Ag2PbHfO4 (P-6m2)

This crystal was derived from Na2PbSnO4 (P-6m2; itself a randomly generated crystal) by replacing Na by Ag, then replacing Sn by Hf.

r2SCAN: meta-GGA DFT (VASP), gave the structure
PBEsol: plane-wave DFT (VASP), relaxed for itself
PET-OMat-S: machine-learned potential, relaxed for itself

Computing times, on virtual CPUs of a shared Intel Xeon server
Method | k-points | One run
r2SCAN (VASP) | 10×10×4 | not given
r2SCAN (GPAW) | 10×10×4 | 10 min on 4 CPUs
PBEsol (VASP) | 10×10×4 | not given
SCAN (VASP) | 10×10×4 | not given
PET-OMat-S | n/a | under 1 s on 1 CPU
One run is the wall time to compute the 8-atom cell from scratch, at fixed geometry with those k-points, plus any analysis of its bands, orbitals and charges, which differs between methods.

A machine-learned potential finds that this structure, once disturbed, distorts and gains at least 288 meV per atom. Spin-orbit coupling is left out of the properties listed below, though the crystal holds Pb.

The crystal is hexagonal (P-6m2). Its primitive cell in POSCAR format:
Ag2PbHfO4
1.0
3.8488 0 0
-1.9244 3.3332 0
0 0 10.3639
O Ag Hf Pb
4 2 1 1
Direct
0.3333 0.6667 0
0 0 0.1895
0.3333 0.6667 0.5
0 0 0.8105
0.3333 0.6667 0.2706
0.3333 0.6667 0.7294
0 0 0
0 0 0.5

Hf has 5 O at 1.96 to 2.22 Å; Ag has 4 O at 2.38 Å; Pb has 3 O at 2.22 Å.

At 0 K, PET-OMat-S finds it unstable, with imaginary vibration at the zone centre (down to 146i cm⁻¹).

Property | r2SCAN | PBEsol | PET-OMat-S
Band gap (eV) | 0.46 | 0.00 | n/a
Formation energy (eV/atom) | −1.390 | −1.240 | n/a
Volume per atom (Å³) | 16.62 | 16.26 | 17.12
Harmonic-mean electron mass (m_e) | 0.463 | n/a | n/a
Harmonic-mean hole mass (m_e) | 0.63 | n/a | n/a

In r2SCAN the gap is indirect; the valence edge is mainly O p and Pb s.